Tetragonal KGaSiS4 from first principles

KGaSiS4 was modelled from KGaSnS4 (I-4; itself a constructed crystal) by replacing Sn by Si.

The geometry is from r2SCAN (our DFT code, 500 eV cutoff) under symmetry constraints. Single-point runs followed with PBEsol+SOC (GPAW). Values from the hybrid HSE06 (our DFT code) and PBEsol (our DFT code) follow a separate relaxation.

Computing times, on virtual CPUs of a shared AMD EPYC server
Method | k-points | One run
r2SCAN (our DFT code) | 5×5×5 | 31 s on 1 CPU
PBEsol (our DFT code) | 5×5×5 | 17 s on 1 CPU
PBEsol+SOC (GPAW) | 5×5×5 | not given
r2SCAN+D3(BJ) (our DFT code) | 5×5×5 | 14 s on 1 CPU
DD-RSH-CAM (VASP) | 3×3×3 | not given
HSE06 (our DFT code) | 3×3×3 | 31 s on 1 CPU
One run is the wall time to compute the 7-atom cell from scratch, at fixed geometry with those k-points, plus any analysis of its bands, orbitals and charges, which differs between methods. One run of DD-RSH-CAM (VASP) leaves out the run for its permittivity. Semilocal runs correct the energies, forces and stresses of HSE06 (our DFT code) for a coarse k-mesh, and a single run's time leaves them out.

The formation energy's elemental references include the S8 molecule. The HSE06 k-mesh is coarse, which can put its gap about 0.05 eV off.

data_KGaSiS4
_symmetry_space_group_name_H-M 'I-4'
_symmetry_Int_Tables_number 82
_cell_length_a 6.518
_cell_length_b 6.518
_cell_length_c 8.222
_cell_angle_alpha 90
_cell_angle_beta 90
_cell_angle_gamma 90
loop_
_atom_site_label
_atom_site_fract_x
_atom_site_fract_y
_atom_site_fract_z
S1 0.2191 0.1659 0.3586
K1 0 0 0
Ga1 0.5 0 0.25
Si1 0 0 0.5

K has 4 S at 3.07 Å; Ga has 4 S at 2.31 Å; Si has 4 S at 2.14 Å.

Property | r2SCAN | HSE06 | PBEsol | PBEsol+SOC
Band gap (eV) | 3.58 | 4.32 | 3.10 | 3.09
Formation energy (eV/atom) | −1.033 | −0.967 | −0.889 | n/a
Volume per atom (Å³) | 24.95 | 25.31 | 24.48 | n/a
Mean static permittivity | 7.2 | n/a | 7.8 | n/a
Bulk modulus (GPa) | n/a | 27 | 25 | n/a
Harmonic-mean hole mass (m_e) | 1.76 | 1.79 | 1.69 | 1.76
Mean electronic permittivity | 4.33 | n/a | 4.78 | n/a
Shear modulus (GPa) | n/a | 15 | 14 | n/a
Debye temperature from elasticity (K) | n/a | 280 | 267 | n/a
Highest TO phonon at Γ (cm⁻¹) | 508 | 514 | 502 | n/a

In r2SCAN the gap is indirect; the valence edge is mainly S p; the conduction edge is mainly S p and Ga s.

At 0 K, r2SCAN finds no imaginary vibration at the zone centre.